Relaxed structures from a DFT study of one Sc atom on free-standing pristine monolayer 1H-TaS2

They can include metastable forms and reference structures, such as a clean host or a free molecule. Learned potentials proposed many of the starting structures, and made any amorphous part.

A slab (S32ScTa16), relaxed in rev-vdW-DF2:
49
Lattice="13.3021 0 0 -6.6511 11.52 0 0 0 17" pbc="T T F"
S 1.673 0.967 6.226
S 8.302 0.969 6.226
S 0 3.847 6.247
S 3.334 3.838 6.241
S 9.977 3.84 6.233
S -1.657 6.718 6.228
S 1.659 6.72 6.249
S 4.989 6.71 6.225
S 0.003 9.604 6.233
S 4.979 0.979 6.266
S 11.634 0.985 6.291
S 6.631 3.843 6.263
S 8.305 6.721 6.255
S -3.33 9.61 6.253
S 3.303 9.596 6.289
S 6.663 9.596 6.272
Ta 0.064 1.923 7.8
Ta 3.305 1.936 7.821
Ta 6.669 1.914 7.821
Ta 9.912 1.932 7.802
Ta -1.673 4.8 7.8
Ta 1.69 4.783 7.807
Ta 4.968 4.813 7.821
Ta 8.321 4.771 7.806
Ta 3.359 7.629 7.799
Ta 6.618 7.648 7.799
Ta -3.302 7.67 7.798
Ta -0.006 7.692 7.799
Ta -4.975 10.608 7.8
Ta -1.635 10.569 7.807
Ta 1.625 10.613 7.801
Ta 4.996 10.556 7.787
S 1.671 0.965 9.404
S 4.98 0.973 9.372
S 8.307 0.965 9.406
S 11.639 1.006 9.396
S -0.002 3.849 9.363
S 3.329 3.841 9.396
S 6.637 3.844 9.375
S 9.978 3.843 9.379
S -1.658 6.719 9.375
S 1.657 6.721 9.36
S 4.989 6.713 9.404
S 8.31 6.721 9.353
S -3.327 9.606 9.355
S 0.001 9.601 9.378
S 3.288 9.581 9.396
S 6.685 9.583 9.406
Sc 4.976 10.57 10.775

A slab (S32ScTa16), relaxed in rev-vdW-DF2:
49
Lattice="13.3021 0 0 -6.6511 11.52 0 0 0 17" pbc="T T F"
S 11.606 0.94 6.227
S -0.043 3.83 6.227
S 6.627 3.827 6.227
S 1.628 6.694 6.23
S 8.283 6.693 6.237
S -3.357 9.571 6.227
S -0.047 9.582 6.248
S 3.301 9.581 6.229
S 6.611 9.58 6.238
S 1.606 0.934 6.296
S 4.963 0.933 6.268
S 8.279 0.948 6.259
S 3.284 3.841 6.28
S 9.928 3.837 6.256
S -1.714 6.701 6.272
S 4.956 6.706 6.253
Ta 3.305 1.903 7.785
Ta 6.624 1.945 7.798
Ta 9.983 1.916 7.805
Ta -0.084 1.951 7.8
Ta -1.689 4.757 7.819
Ta 1.574 4.788 7.801
Ta 5.007 4.773 7.798
Ta 8.267 4.793 7.819
Ta -0.017 7.642 7.806
Ta -3.392 7.671 7.819
Ta 3.273 7.663 7.799
Ta 6.653 7.659 7.806
Ta -5 10.477 7.798
Ta -1.726 10.508 7.799
Ta 1.646 10.518 7.798
Ta 4.958 10.553 7.8
S 8.281 0.945 9.346
S 1.589 0.918 9.39
S 4.987 0.922 9.407
S 11.603 0.938 9.383
S -0.038 3.827 9.403
S 6.625 3.826 9.399
S 9.93 3.832 9.379
S 3.291 3.864 9.4
S -1.71 6.703 9.363
S 1.629 6.698 9.379
S 4.954 6.707 9.353
S 8.279 6.696 9.396
S -3.358 9.574 9.4
S -0.042 9.581 9.359
S 3.299 9.581 9.373
S 6.608 9.579 9.37
Sc 3.273 1.903 10.773

A slab (S32ScTa16), relaxed in rev-vdW-DF2:
49
Lattice="13.3021 0 0 -6.6511 11.52 0 0 0 17" pbc="T T F"
S 6.198 9.375 6.095
S 1.723 1.431 6.197
S 8.23 6.666 6.348
S 11.65 0.991 6.403
S -1.515 6.705 6.407
S 9.933 3.844 6.532
S -0.012 3.915 6.463
S 4.835 6.631 6.454
S 1.609 6.734 6.527
S 3.082 9.567 6.481
S 8.238 0.979 6.599
S 6.631 3.832 6.612
S 3.356 3.909 6.551
S 4.969 0.863 6.775
S -0.18 9.649 6.793
Sc -5.493 10.841 7.081
S -3.35 9.683 7.205
Ta -3.304 7.364 7.802
Ta 6.51 7.629 7.843
Ta 4.765 10.592 7.892
Ta -0.03 2.043 7.988
Ta -1.668 4.774 8.05
Ta 9.982 1.926 8.087
Ta 3.299 2.032 8.095
Ta 1.661 4.844 8.1
Ta 8.322 4.864 8.119
Ta 3.252 7.647 8.088
Ta 6.672 1.961 8.224
Ta 4.987 4.845 8.151
Ta 0.023 7.633 8.176
Ta 1.623 10.603 8.183
Ta -1.589 10.644 8.655
S 1.694 0.62 9.284
S 6.564 9.638 9.273
S 11.688 0.915 9.541
Ta -4.341 9.45 9.477
S 0.002 3.806 9.648
S 9.98 3.856 9.644
S -1.73 6.707 9.604
S 5.018 6.82 9.613
S 8.314 7.018 9.613
S 3.337 9.604 9.634
S 8.366 1.014 9.729
S 3.3 3.865 9.701
S 6.68 3.944 9.724
S 1.671 6.698 9.726
S 4.972 1.2 9.859
S 0.152 9.499 9.872
S -2.699 10.016 10.905

A slab (S32ScTa16), relaxed in rev-vdW-DF2:
49
Lattice="13.3021 0 0 -6.6511 11.52 0 0 0 17" pbc="T T F"
S 1.656 1.917 6.299
Sc -4.957 11.199 6.819
S 4.972 0.81 6.998
S 11.648 0.803 6.993
S -0.092 4.178 6.997
S 3.419 4.171 6.993
S 8.314 0.95 7.127
S 6.683 3.856 7.181
S 9.943 3.856 7.17
S 1.659 6.862 7.166
S -0.031 9.574 7.207
S 3.35 9.582 7.208
S 8.315 6.705 7.304
S -1.726 6.788 7.27
S 5.053 6.799 7.272
S -3.364 9.505 7.498
S 6.709 9.526 7.482
Ta -0.112 2.159 8.252
Ta 3.43 2.159 8.265
Ta 1.668 4.919 8.64
Ta 6.604 1.894 8.662
Ta 10.024 1.907 8.653
Ta 1.649 10.565 8.712
Ta -1.709 4.822 8.755
Ta 5.02 4.821 8.754
Ta 8.316 4.778 8.807
Ta 0 7.67 8.81
Ta 3.32 7.666 8.806
Ta -1.574 10.549 8.835
Ta 4.909 10.546 8.821
Ta -3.355 7.522 8.966
Ta 6.688 7.535 8.959
S 1.66 0.762 9.244
Ta -4.98 9.906 9.517
S 4.82 1.042 10.144
S 11.802 1.037 10.136
S 0.069 3.735 10.117
S 3.261 3.745 10.126
S 8.319 0.991 10.216
S 6.631 3.739 10.292
S 9.996 3.735 10.298
S 1.663 6.684 10.345
S 3.272 9.626 10.346
S -1.59 6.624 10.428
S 4.925 6.639 10.419
S 0.059 9.618 10.361
S 8.311 6.564 10.536
S -3.045 9.487 10.701
S 6.369 9.505 10.686

A slab (S32ScTa16), relaxed in rev-vdW-DF2:
49
Lattice="13.3021 0 0 -6.6511 11.52 0 0 0 17" pbc="T T F"
S 6.651 9.133 5.983
S -2.94 9.305 6.381
S 2.941 9.304 6.385
S 4.908 6.439 6.74
S 8.386 6.437 6.735
S 0 9.534 6.821
S 4.952 1.041 7.023
S 8.341 1.04 7.029
S 6.648 3.763 6.989
S -1.55 6.466 7.038
S 1.548 6.467 7.042
S 1.833 0.839 7.128
S 11.455 0.839 7.121
S 3.094 3.786 7.206
S 10.194 3.786 7.206
Ta -4.884 10.027 7.377
Ta 4.888 10.031 7.375
Ta 6.648 7.589 8.085
Ta -3.365 7.601 8.261
Ta 3.36 7.61 8.262
Ta -1.622 10.52 8.339
Ta 1.624 10.519 8.345
S -0.005 3.266 8.39
Ta 4.967 4.74 8.527
Ta 8.33 4.751 8.529
Ta 0.003 7.703 8.523
Ta 6.646 1.953 8.611
Sc -0.009 0.695 8.746
Ta 3.405 1.999 8.779
Ta 9.897 1.999 8.781
Ta -1.689 4.997 8.974
Ta 1.679 4.999 8.979
S 6.65 9.782 9.175
S -3.594 9.752 9.498
S 3.596 9.757 9.502
S 5.073 6.837 9.841
S 8.221 6.838 9.846
S -0.002 9.67 9.982
S 5.019 0.815 10.124
S 8.278 0.819 10.125
S 6.649 3.885 10.124
S -1.856 7.087 10.136
S 1.851 7.085 10.142
S 3.433 3.942 10.339
S 9.862 3.944 10.337
S 1.783 1.207 10.609
S 11.523 1.217 10.617
Ta 0.007 2.686 10.708
S -0.007 4.952 11.017

A slab (S32ScTa16), relaxed in rev-vdW-DF2:
49
Lattice="13.3021 0 0 -6.6511 11.52 0 0 0 17" pbc="T T F"
S 10.807 0.485 6.299
Sc -0.539 1.57 6.822
S 7.975 0.87 6.997
S 10.115 3.911 6.993
S 3.086 9.353 6.995
S 6.773 9.689 6.998
S 8.322 6.726 7.127
S 6.62 3.861 7.171
S -1.635 6.708 7.207
S 4.99 6.684 7.182
S -0.124 9.532 7.167
S -3.318 9.641 7.208
S 4.898 0.98 7.272
S 3.34 3.846 7.304
S 1.626 6.625 7.273
S 1.727 1.041 7.498
S 0.093 3.826 7.482
Ta 9.714 1.898 8.251
Ta 4.835 10.35 8.266
Ta 1.562 10.496 8.641
Ta 8.348 4.765 8.654
Ta -3.337 7.689 8.712
Ta 6.65 7.734 8.662
Ta 6.61 1.949 8.756
Ta 5.008 4.808 8.808
Ta -1.69 4.875 8.82
Ta 3.324 7.641 8.755
Ta 0.009 7.691 8.807
Ta -4.936 10.489 8.835
Ta -1.654 10.564 8.811
Ta 3.448 2.025 8.966
Ta 1.807 4.84 8.959
S 11.809 1.062 9.245
Ta 0.571 2.239 9.517
S 8.439 0.953 10.118
S 9.991 3.661 10.136
S 3.376 9.703 10.127
S 6.496 9.704 10.146
S 8.289 6.7 10.216
S 6.752 3.876 10.299
S -1.713 6.753 10.347
S 5.066 6.787 10.294
S 0.031 9.617 10.346
S 5.108 0.945 10.428
S 1.701 6.814 10.42
S -3.312 9.54 10.361
S 3.459 3.92 10.538
S 1.901 0.772 10.701
S -0.058 4.132 10.686

A slab (S32ScTa16), relaxed in rev-vdW-DF2:
49
Lattice="13.3021 0 0 -6.6511 11.52 0 0 0 17" pbc="T T F"
S 5.748 9.063 6.205
Sc -5.966 10.721 6.43
S -3.726 9.475 6.601
S 8.294 6.609 6.832
S 11.797 0.926 6.876
S 9.97 3.77 7.017
S 4.763 6.487 6.97
S 2.928 9.564 7.014
S 1.821 1.275 7.09
S 6.576 3.726 7.143
S 0.028 3.876 7.064
S -1.618 6.746 7.062
S 1.546 6.719 7.141
S 8.153 0.912 7.22
S 3.333 3.869 7.198
S -0.275 9.662 7.596
S 4.786 0.632 7.67
Ta 6.506 7.584 8.187
Ta 4.752 10.449 8.279
Ta -3.382 7.685 8.415
Ta -3.932 10.869 8.529
Ta 9.987 1.86 8.579
Ta 0.007 1.99 8.633
Ta -1.676 4.766 8.585
Ta 8.306 4.77 8.55
Ta 3.274 7.635 8.618
Ta 1.607 4.834 8.734
Ta 5.015 4.788 8.738
Ta 0.008 7.62 8.83
Ta 6.592 1.945 8.868
Ta 3.384 2.228 8.927
S 7.062 9.875 8.925
Ta 1.651 10.589 8.854
Ta -1.276 10.773 9.696
S 8.228 6.848 9.92
S 11.703 0.794 10.006
S 9.968 3.811 10.118
S 5.108 6.879 10.08
S 1.71 0.981 10.19
S -0.065 3.828 10.237
S -1.803 6.69 10.16
S 3.5 9.59 10.162
S 8.42 1.037 10.317
S 6.755 3.97 10.279
S 1.717 6.708 10.311
S -3.18 9.416 10.258
S 3.319 4.063 10.432
S 0.32 9.38 10.693
S 5.08 1.298 10.795

A slab (S32ScTa16), relaxed in rev-vdW-DF2:
49
Lattice="13.3021 0 0 -6.6511 11.52 0 0 0 17" pbc="T T F"
S 6.632 3.854 6.349
S 8.308 0.949 6.366
S 4.978 0.955 6.395
S -0.005 3.835 6.438
S 3.315 3.852 6.373
S 9.988 3.858 6.37
S -1.66 6.718 6.403
S 1.659 6.728 6.437
S 4.975 6.731 6.368
S 8.319 6.74 6.394
S -3.352 9.62 6.44
S 0.008 9.606 6.408
S 3.33 9.613 6.437
S 1.646 0.952 6.462
S 11.649 0.961 6.493
S 6.656 9.626 6.467
Ta 3.34 1.957 7.942
Ta 6.674 1.953 7.924
Ta 9.903 1.964 7.932
Ta 4.998 4.804 7.932
Ta 8.297 4.774 7.923
Ta 6.628 7.647 7.94
Ta 0.024 1.943 8.019
Ta -1.68 4.793 7.974
Ta 1.685 4.77 7.979
Ta -3.308 7.679 7.971
Ta -0.026 7.696 7.978
Ta 3.37 7.681 7.979
Ta 4.982 10.538 8.017
Ta -4.98 10.565 8.023
Ta -1.651 10.555 7.972
Ta 1.669 10.591 7.975
S 5.013 0.985 9.497
S 8.279 0.984 9.524
S 3.359 3.864 9.529
S 6.639 3.851 9.502
S 9.943 3.866 9.519
S -1.667 6.715 9.546
S 1.661 6.728 9.52
S 4.989 6.688 9.533
S 8.31 6.695 9.496
S 0.008 9.613 9.543
S 1.8 1.043 9.606
S 11.505 1.043 9.565
S -0.008 3.873 9.565
S 6.653 9.448 9.598
S -3.311 9.596 9.559
S 3.297 9.597 9.564
Sc 13.289 0.01 10.651
